Relaxed point defects in ReTe2 (P-1)

Each is one defect in a periodic cell, named by the atoms that it adds and removes. Nearby atoms may have rearranged, and its site needn't be the most stable one. Unless it was free, the lattice is the bulk crystal's, which may come from another functional.

One interstitial Tc atom (Re16TcTe32, charge +3), relaxed in r2SCAN+rVV10:
49
Lattice="1.7903 -7.8816 -7.273 -8.8251 -1.6169 -7.0138 8.7446 4.6643 -7.0186" pbc="T T T"
Te 1.074 -5.971 -16.414
Te -2.855 -5.717 -16.173
Te -0.844 -2.389 -16.062
Te 0.757 0.71 -15.932
Te 6.2 -2.771 -15.726
Te 2.527 -2.585 -15.45
Re -0.786 -5.922 -14.597
Re -5.932 -7.628 -14.24
Re -2.939 -7.504 -14.162
Re 2.323 -5.063 -14.21
Re 4.605 -1.327 -14.157
Re 2.827 1.026 -14.246
Re -2.393 -1.354 -14.145
Re 0.582 -1.15 -14.129
Tc -0.699 -3.78 -13.955
Te 4.477 -3.843 -12.953
Te 7.83 -3.639 -12.759
Te 0.882 2.416 -12.795
Te -2.849 -3.711 -12.654
Te -0.827 -7.272 -12.388
Te 1.124 -3.458 -12.323
Te 2.691 -0.674 -12.338
Te -4.498 -6.833 -12.153
Te -0.962 -0.492 -12.08
Te 6.04 -0.473 -12.111
Te -4.333 -4.353 -9.206
Te 2.703 -4.324 -9.241
Te 6.103 2.02 -9.132
Te -0.941 -4.022 -8.945
Te 2.513 2.258 -8.761
Te -6.114 -1.162 -8.558
Te 0.994 -1.201 -8.57
Te 0.798 -7.221 -8.539
Te -2.727 -0.992 -8.371
Te 4.309 -0.99 -8.4
Re 1.148 -3.654 -7.225
Re 4.149 -3.507 -7.17
Re -1.137 -5.841 -7.102
Re -2.906 -3.477 -7.14
Re 4.602 2.642 -7.085
Re 7.614 2.8 -7.094
Re -0.591 0.205 -6.995
Re 2.372 0.427 -6.931
Te -0.805 -2.283 -5.804
Te -4.535 -2.06 -5.563
Te 2.517 -2.051 -5.6
Te 0.958 -5.48 -5.397
Te 4.437 0.856 -5.232
Te 0.782 1.103 -4.917

One interstitial Tc atom (Re16TcTe32, charge +1), relaxed in r2SCAN+rVV10:
49
Lattice="1.7903 -7.8816 -7.273 -8.8251 -1.6169 -7.0138 8.7446 4.6643 -7.0186" pbc="T T T"
Tc 2.608 -4.026 -17.773
Te 0.845 -5.93 -16.527
Te -2.786 -5.683 -16.005
Te 0.786 0.684 -15.888
Te -0.853 -2.797 -15.734
Te 6.269 -2.74 -15.747
Te 2.549 -2.579 -15.514
Re -0.632 -5.253 -14.397
Re 2.354 -5.093 -14.401
Re -2.449 -1.358 -14.159
Re 4.627 -1.334 -14.163
Re -5.889 -7.627 -14.115
Re -2.903 -7.468 -14.12
Re 0.555 -1.201 -14.118
Re 2.87 1.024 -14.148
Te 4.449 -3.879 -13.019
Te -2.56 -3.865 -12.901
Te 0.782 -3.668 -12.781
Te 7.767 -3.702 -12.776
Te 0.877 2.403 -12.752
Te -0.749 -7.036 -12.511
Te 2.637 -0.858 -12.374
Te 9.717 -0.86 -12.255
Te -1.004 -0.56 -12.086
Te 6.028 -0.51 -12.061
Te -4.377 -6.791 -11.987
Te -4.313 -4.285 -9.159
Te 6.218 1.949 -9.187
Te 2.676 -4.368 -9.144
Te 2.526 2.304 -8.993
Te -0.9 -4.06 -8.857
Te 0.925 -1.258 -8.636
Te 0.843 -7.226 -8.483
Te -6.107 -1.17 -8.464
Te 4.296 -1.011 -8.452
Te -2.764 -0.976 -8.342
Re 4.611 2.652 -7.217
Re 1.157 -3.657 -7.107
Re -2.871 -3.484 -7.085
Re 4.134 -3.498 -7.113
Re -0.634 0.276 -7.116
Re 2.343 0.435 -7.123
Re 7.62 2.774 -7.084
Re -1.109 -5.877 -7.013
Te -0.795 -2.209 -5.777
Te 2.575 -1.964 -5.595
Te -4.469 -2.044 -5.511
Te 4.403 0.833 -5.376
Te 0.825 1.147 -5.086

One interstitial Tc atom (Re16TcTe32, charge -1), relaxed in r2SCAN+rVV10:
49
Lattice="1.7903 -7.8816 -7.273 -8.8251 -1.6169 -7.0138 8.7446 4.6643 -7.0186" pbc="T T T"
Te 1.085 -6.039 -16.369
Te -0.92 -2.409 -16.157
Te -2.759 -5.693 -16.069
Te 6.178 -2.76 -15.721
Te 2.431 -2.625 -15.461
Re -0.676 -5.787 -14.508
Re 0.509 -1.012 -14.382
Re 2.81 1.071 -14.304
Re -5.917 -7.624 -14.183
Re 2.321 -5.117 -14.151
Re 4.538 -1.357 -14.174
Re -2.916 -7.496 -14.112
Re -4.628 -5.104 -14.139
Tc -0.45 -3.619 -13.92
Te 4.445 -3.843 -12.908
Te 0.874 2.398 -12.789
Te -2.696 -3.716 -12.707
Te 7.819 -3.637 -12.74
Te 2.466 -0.801 -12.501
Te -0.819 -7.208 -12.358
Te -0.92 -0.523 -12.219
Te -4.477 -6.81 -12.109
Te 5.93 -0.498 -12.116
Te 1.162 -3.811 -11.968
Te -4.345 -4.371 -9.227
Te 2.776 -4.338 -9.173
Te 6.053 2.071 -9.186
Te -8.012 -3.775 -9.037
Te -0.953 -4.01 -8.92
Te 2.48 2.29 -8.725
Te 0.984 -1.222 -8.59
Te 0.786 -7.153 -8.539
Te -6.092 -1.128 -8.542
Te 4.309 -0.998 -8.44
Te -2.741 -0.992 -8.318
Re 1.148 -3.663 -7.212
Re 6.422 0.315 -7.224
Re 7.576 2.879 -7.162
Re -1.167 -5.836 -7.078
Re -2.933 -3.5 -7.135
Re 4.595 2.673 -7.091
Re -0.594 0.15 -6.963
Re 2.388 0.385 -6.964
Te -0.822 -2.326 -5.769
Te -4.567 -2.088 -5.552
Te 2.547 -2.066 -5.6
Te 0.942 -5.496 -5.382
Te 4.49 0.83 -5.289
Te 0.855 1.012 -4.926

One interstitial Tc atom (Re16TcTe32, atomic moments summing to 1 μB), relaxed in r2SCAN+rVV10:
49
Lattice="1.7903 -7.8816 -7.273 -8.8251 -1.6169 -7.0138 8.7446 4.6643 -7.0186" pbc="T T T"
Tc 2.608 -4.026 -17.77
Te 0.861 -5.928 -16.515
Te -2.779 -5.671 -16.008
Te 0.778 0.683 -15.881
Te 6.26 -2.756 -15.754
Te -0.864 -2.797 -15.718
Te 2.539 -2.58 -15.516
Re -0.629 -5.252 -14.388
Re 2.364 -5.087 -14.402
Re 4.629 -1.336 -14.177
Re 2.87 1.022 -14.153
Re -5.896 -7.635 -14.114
Re -2.904 -7.47 -14.132
Re -2.45 -1.357 -14.131
Re 0.551 -1.2 -14.109
Te 4.45 -3.875 -13.019
Te -2.564 -3.872 -12.893
Te 0.788 -3.67 -12.779
Te 7.779 -3.682 -12.769
Te 0.883 2.404 -12.746
Te -0.756 -7.05 -12.511
Te 2.644 -0.861 -12.381
Te -0.997 -0.55 -12.068
Te 6.037 -0.502 -12.087
Te -4.389 -6.795 -12.002
Te 2.691 -4.387 -9.163
Te -4.326 -4.291 -9.175
Te 6.209 1.945 -9.162
Te 2.558 2.246 -9.002
Te -0.9 -4.05 -8.887
Te 0.939 -1.238 -8.633
Te 0.843 -7.23 -8.482
Te -6.112 -1.171 -8.466
Te -2.759 -0.968 -8.352
Te 4.296 -1.008 -8.445
Re 4.616 2.649 -7.185
Re 1.161 -3.656 -7.147
Re -2.873 -3.483 -7.114
Re 4.14 -3.496 -7.131
Re -0.638 0.273 -7.099
Re 2.341 0.434 -7.083
Re 7.618 2.776 -7.071
Re -1.114 -5.871 -7.045
Te -0.796 -2.215 -5.785
Te 2.562 -1.984 -5.598
Te -4.461 -2.044 -5.527
Te 4.402 0.827 -5.343
Te 0.945 -5.467 -5.227
Te 0.81 1.163 -5.067

One interstitial Tc atom (Re16TcTe32, charge +2, atomic moments summing to 1 μB), relaxed in r2SCAN+rVV10:
49
Lattice="1.7903 -7.8816 -7.273 -8.8251 -1.6169 -7.0138 8.7446 4.6643 -7.0186" pbc="T T T"
Tc 2.607 -4.026 -17.773
Te 0.866 -5.922 -16.503
Te -2.791 -5.69 -16.005
Te 0.781 0.68 -15.892
Te -0.863 -2.792 -15.726
Te 6.272 -2.74 -15.747
Te 2.538 -2.562 -15.5
Re -0.637 -5.251 -14.404
Re 2.357 -5.094 -14.397
Re -2.455 -1.354 -14.157
Re 4.628 -1.334 -14.166
Re 2.873 1.021 -14.155
Re -5.89 -7.627 -14.12
Re -2.897 -7.471 -14.114
Re 0.55 -1.196 -14.11
Te 4.45 -3.877 -13.021
Te -2.563 -3.865 -12.905
Te 0.78 -3.669 -12.78
Te 7.765 -3.701 -12.775
Te 0.885 2.387 -12.764
Te -0.744 -7.03 -12.512
Te 2.641 -0.855 -12.371
Te 9.703 -0.834 -12.247
Te -1.013 -0.557 -12.08
Te 6.025 -0.515 -12.062
Te -4.398 -6.801 -12.013
Te -4.306 -4.285 -9.164
Te 6.221 1.956 -9.186
Te 2.673 -4.369 -9.141
Te 2.542 2.275 -8.999
Te -0.897 -4.066 -8.862
Te 0.923 -1.261 -8.634
Te 0.843 -7.228 -8.483
Te -6.104 -1.169 -8.466
Te 4.298 -1.016 -8.451
Te -2.76 -0.976 -8.339
Re 4.609 2.651 -7.217
Re 1.157 -3.653 -7.109
Re -2.866 -3.487 -7.087
Re 4.13 -3.502 -7.111
Re -0.628 0.279 -7.118
Re 2.344 0.429 -7.121
Re 7.619 2.775 -7.082
Re -1.107 -5.875 -7.012
Te -0.796 -2.206 -5.778
Te 2.577 -1.962 -5.596
Te -4.459 -2.048 -5.519
Te 4.399 0.839 -5.369
Te 0.828 1.148 -5.089

One interstitial Tc atom (Re16TcTe32, charge +2, atomic moments summing to 1 μB), relaxed in HSE06:
49
Lattice="1.7903 -7.8816 -7.273 -8.8251 -1.6169 -7.0138 8.7446 4.6643 -7.0186" pbc="T T T"
Tc 2.607 -4.026 -17.771
Te 0.871 -5.909 -16.462
Te -2.793 -5.678 -15.969
Te 0.777 0.681 -15.86
Te -0.858 -2.799 -15.697
Te 6.269 -2.741 -15.72
Te 2.532 -2.564 -15.481
Re -0.637 -5.25 -14.397
Re 2.355 -5.086 -14.391
Re -2.452 -1.356 -14.153
Re 4.624 -1.343 -14.168
Re -5.888 -7.636 -14.128
Re -2.896 -7.472 -14.122
Re 0.554 -1.195 -14.114
Re 2.868 1.019 -14.148
Te 4.456 -3.882 -13.037
Te -2.554 -3.863 -12.927
Te 0.774 -3.662 -12.805
Te 7.768 -3.7 -12.8
Te 0.891 2.389 -12.782
Te -0.74 -7.044 -12.55
Te 2.644 -0.859 -12.401
Te -4.404 -6.814 -12.056
Te -1.014 -0.544 -12.113
Te 6.014 -0.504 -12.095
Te 6.233 1.947 -9.152
Te 2.678 -4.366 -9.106
Te -4.309 -4.297 -9.13
Te 2.526 2.309 -8.943
Te -0.901 -4.068 -8.829
Te 0.934 -1.272 -8.595
Te 0.836 -7.223 -8.464
Te -6.097 -1.179 -8.44
Te 4.299 -1.022 -8.419
Te -2.769 -0.978 -8.318
Re 4.612 2.653 -7.218
Re 1.153 -3.657 -7.102
Re -2.871 -3.484 -7.091
Re 4.131 -3.502 -7.102
Re -0.629 0.278 -7.129
Re 2.349 0.434 -7.129
Re 7.623 2.784 -7.079
Re -1.11 -5.876 -7.01
Te -0.797 -2.2 -5.812
Te 2.567 -1.952 -5.636
Te -4.465 -2.04 -5.548
Te 4.403 0.842 -5.4
Te 0.977 -5.53 -5.287
Te 0.823 1.144 -5.125

One interstitial Tc atom (Re16TcTe32, charge +1), relaxed in HSE06:
49
Lattice="1.7903 -7.8816 -7.273 -8.8251 -1.6169 -7.0138 8.7446 4.6643 -7.0186" pbc="T T T"
Tc 2.608 -4.026 -17.771
Te 0.851 -5.936 -16.48
Te -2.788 -5.669 -15.969
Te 0.781 0.685 -15.859
Te -0.85 -2.803 -15.705
Te 6.268 -2.742 -15.72
Te 2.542 -2.581 -15.501
Re -0.633 -5.253 -14.389
Re 2.349 -5.087 -14.394
Re -2.447 -1.358 -14.154
Re 4.625 -1.344 -14.166
Re -5.883 -7.634 -14.122
Re -2.901 -7.469 -14.128
Re 0.558 -1.198 -14.122
Re 2.864 1.021 -14.141
Te 4.453 -3.885 -13.039
Te -2.553 -3.864 -12.923
Te 0.777 -3.659 -12.808
Te 7.77 -3.7 -12.801
Te 0.881 2.406 -12.763
Te -0.746 -7.051 -12.548
Te 2.641 -0.863 -12.404
Te -1.006 -0.543 -12.117
Te 6.017 -0.501 -12.095
Te -4.383 -6.785 -12.035
Te 6.229 1.944 -9.153
Te 2.679 -4.369 -9.107
Te -4.317 -4.299 -9.127
Te 2.506 2.338 -8.933
Te -0.902 -4.064 -8.824
Te 0.934 -1.27 -8.597
Te 0.84 -7.221 -8.463
Te -6.101 -1.181 -8.436
Te 4.299 -1.017 -8.426
Te -2.771 -0.975 -8.321
Re 4.613 2.653 -7.218
Re 1.152 -3.661 -7.099
Re -2.875 -3.483 -7.092
Re 4.134 -3.493 -7.112
Re -0.633 0.271 -7.119
Re 2.348 0.438 -7.131
Re 7.623 2.785 -7.082
Re -1.11 -5.878 -7.01
Te -0.797 -2.205 -5.806
Te 2.567 -1.954 -5.634
Te -4.471 -2.037 -5.541
Te 4.404 0.836 -5.407
Te 0.995 -5.558 -5.296
Te 0.821 1.147 -5.123

One interstitial Tc atom (Re16TcTe32, atomic moments summing to 1 μB), relaxed in HSE06:
49
Lattice="1.7903 -7.8816 -7.273 -8.8251 -1.6169 -7.0138 8.7446 4.6643 -7.0186" pbc="T T T"
Tc 2.608 -4.026 -17.77
Te 0.864 -5.927 -16.473
Te -2.78 -5.661 -15.972
Te 0.773 0.686 -15.853
Te -0.858 -2.804 -15.69
Te 6.256 -2.763 -15.724
Te 2.538 -2.581 -15.506
Re -0.629 -5.252 -14.38
Re 2.362 -5.079 -14.4
Re 4.624 -1.345 -14.179
Re -5.895 -7.643 -14.119
Re -2.904 -7.469 -14.139
Re -2.445 -1.36 -14.125
Re 0.558 -1.199 -14.117
Re 2.864 1.022 -14.145
Te 4.451 -3.879 -13.039
Te -2.558 -3.875 -12.915
Te 0.785 -3.663 -12.808
Te 7.782 -3.678 -12.794
Te 0.885 2.405 -12.758
Te -0.753 -7.059 -12.546
Te 2.648 -0.863 -12.408
Te -0.993 -0.54 -12.101
Te 6.03 -0.493 -12.123
Te -4.397 -6.794 -12.045
Te 2.698 -4.387 -9.126
Te -4.33 -4.303 -9.142
Te 6.218 1.936 -9.124
Te -0.905 -4.048 -8.858
Te 2.541 2.276 -8.945
Te 0.951 -1.248 -8.598
Te 0.841 -7.227 -8.463
Te -6.109 -1.178 -8.437
Te 4.299 -1.01 -8.413
Te -2.767 -0.966 -8.33
Re 4.618 2.647 -7.179
Re 1.156 -3.659 -7.142
Re -2.878 -3.48 -7.118
Re 4.141 -3.489 -7.128
Re -0.639 0.267 -7.104
Re 2.346 0.436 -7.089
Re 7.623 2.785 -7.068
Re -1.115 -5.871 -7.048
Te -0.797 -2.212 -5.818
Te -4.465 -2.035 -5.555
Te 2.551 -1.975 -5.634
Te 4.406 0.823 -5.372
Te 0.962 -5.498 -5.285
Te 0.804 1.164 -5.106

One interstitial Tc atom (Re16TcTe32, charge -1), relaxed in HSE06:
49
Lattice="1.7903 -7.8816 -7.273 -8.8251 -1.6169 -7.0138 8.7446 4.6643 -7.0186" pbc="T T T"
Te 1.103 -6.063 -16.319
Te -0.917 -2.373 -16.142
Te -2.769 -5.723 -16.038
Te 6.176 -2.765 -15.687
Te 2.424 -2.627 -15.429
Re -0.675 -5.783 -14.501
Re 0.506 -0.997 -14.381
Re 2.809 1.072 -14.31
Re -5.923 -7.626 -14.181
Re -4.633 -5.098 -14.151
Re 4.536 -1.363 -14.163
Re -2.917 -7.501 -14.104
Re 2.33 -5.121 -14.144
Tc -0.424 -3.623 -13.95
Te 4.448 -3.849 -12.928
Te -2.686 -3.711 -12.765
Te 7.818 -3.624 -12.776
Te 0.872 2.395 -12.816
Te 2.46 -0.803 -12.533
Te -0.809 -7.233 -12.394
Te -0.926 -0.506 -12.252
Te -4.491 -6.792 -12.142
Te 5.93 -0.489 -12.14
Te 1.176 -3.82 -11.984
Te -4.335 -4.386 -9.194
Te 2.772 -4.346 -9.154
Te 6.058 2.071 -9.16
Te -8.019 -3.764 -9.014
Te -0.955 -4.008 -8.892
Te 2.481 2.296 -8.692
Te 0.984 -1.233 -8.554
Te 0.78 -7.146 -8.518
Te -6.098 -1.129 -8.511
Te 4.306 -0.993 -8.418
Te -2.749 -0.99 -8.281
Re 1.152 -3.668 -7.212
Re 6.42 0.323 -7.223
Re 7.573 2.888 -7.167
Re -1.171 -5.83 -7.077
Re -2.933 -3.498 -7.134
Re 4.597 2.673 -7.088
Re -0.599 0.142 -6.953
Re 2.389 0.384 -6.964
Te -0.813 -2.338 -5.794
Te -4.574 -2.091 -5.578
Te 2.547 -2.061 -5.631
Te 0.939 -5.491 -5.404
Te 4.494 0.823 -5.321
Te 0.854 1.015 -4.949

One interstitial Tc atom (Re16TcTe32, charge +3), relaxed in HSE06:
49
Lattice="1.7903 -7.8816 -7.273 -8.8251 -1.6169 -7.0138 8.7446 4.6643 -7.0186" pbc="T T T"
Te 1.091 -5.983 -16.37
Te -2.878 -5.742 -16.137
Te -0.822 -2.357 -16.041
Te 0.752 0.72 -15.9
Te 6.202 -2.775 -15.691
Te 2.534 -2.579 -15.416
Re -0.792 -5.919 -14.597
Re -5.938 -7.637 -14.24
Re -2.941 -7.509 -14.157
Re 2.331 -5.056 -14.204
Re -2.387 -1.357 -14.154
Re 2.828 1.025 -14.249
Re 4.61 -1.327 -14.148
Re 0.589 -1.142 -14.127
Tc -0.696 -3.786 -13.966
Te 4.486 -3.844 -12.978
Te 7.831 -3.632 -12.793
Te 0.884 2.41 -12.823
Te -2.862 -3.711 -12.703
Te -0.826 -7.301 -12.435
Te 1.132 -3.43 -12.363
Te 2.701 -0.667 -12.362
Te -4.514 -6.825 -12.186
Te -0.966 -0.491 -12.118
Te 6.044 -0.459 -12.131
Te -4.319 -4.362 -9.173
Te 2.691 -4.335 -9.217
Te 6.112 2.012 -9.107
Te -0.946 -4.02 -8.908
Te 2.513 2.266 -8.727
Te 0.788 -7.219 -8.512
Te -6.114 -1.166 -8.525
Te 0.993 -1.211 -8.532
Te 4.301 -0.987 -8.375
Te -2.734 -0.985 -8.338
Re 1.147 -3.661 -7.22
Re 4.132 -3.508 -7.176
Re -1.141 -5.839 -7.097
Re -2.907 -3.471 -7.134
Re 4.609 2.64 -7.086
Re 7.612 2.803 -7.097
Re -0.595 0.203 -6.992
Re 2.371 0.429 -6.933
Te -0.799 -2.288 -5.831
Te -4.542 -2.061 -5.588
Te 2.514 -2.046 -5.633
Te 0.958 -5.487 -5.421
Te 4.447 0.848 -5.267
Te 0.779 1.106 -4.949
